Relaxed structures from a DFT study of gaseous TeCl(OEt); name: chloro(ethoxo)tellurium

They can include metastable forms and fragments. An ion may have rearranged or come apart. Learned potentials proposed many of the starting structures.

The neutral form of TeCl(OEt) (2 C, 1 Cl, 5 H, 1 O and 1 Te atoms, singlet), relaxed in ωB97X-D3(BJ):
10
pbc="F F F"
Te 0.894 1.846 1.891
Cl 2.314 0.201 2.72
C -0.948 -0.67 -0.925
C 0.178 0.129 -0.303
O -0.305 0.689 0.926
H -1.804 -0.026 -1.135
H -0.611 -1.121 -1.863
H -1.268 -1.466 -0.25
H 1.04 -0.514 -0.091
H 0.51 0.933 -0.97

The cation of TeCl(OEt) (2 C, 1 Cl, 5 H, 1 O and 1 Te atoms, charge +1, doublet), relaxed in ωB97X-D3(BJ):
10
pbc="F F F"
Te -0.631 1.621 1.851
Cl 0.506 -0.012 2.893
C -0.501 -0.78 -0.7
C 0.563 0.275 -0.519
O -0.004 1.481 0.109
H -1.339 -0.394 -1.283
H -0.071 -1.628 -1.238
H -0.867 -1.154 0.261
H 1.4 -0.064 0.094
H 0.942 0.655 -1.467

The anion of TeCl(OEt) (2 C, 1 Cl, 5 H, 1 O and 1 Te atoms, charge -1, doublet), relaxed in ωB97X-D3(BJ):
10
pbc="F F F"
Te -0.684 1.586 1.63
Cl -2.215 3.75 2.013
C -0.131 -0.988 -0.961
C 0.877 -0.351 -0.009
O 0.343 -0.172 1.271
H -0.997 -0.329 -1.073
H 0.309 -1.16 -1.95
H -0.478 -1.944 -0.557
H 1.764 -1.001 0.07
H 1.214 0.608 -0.435
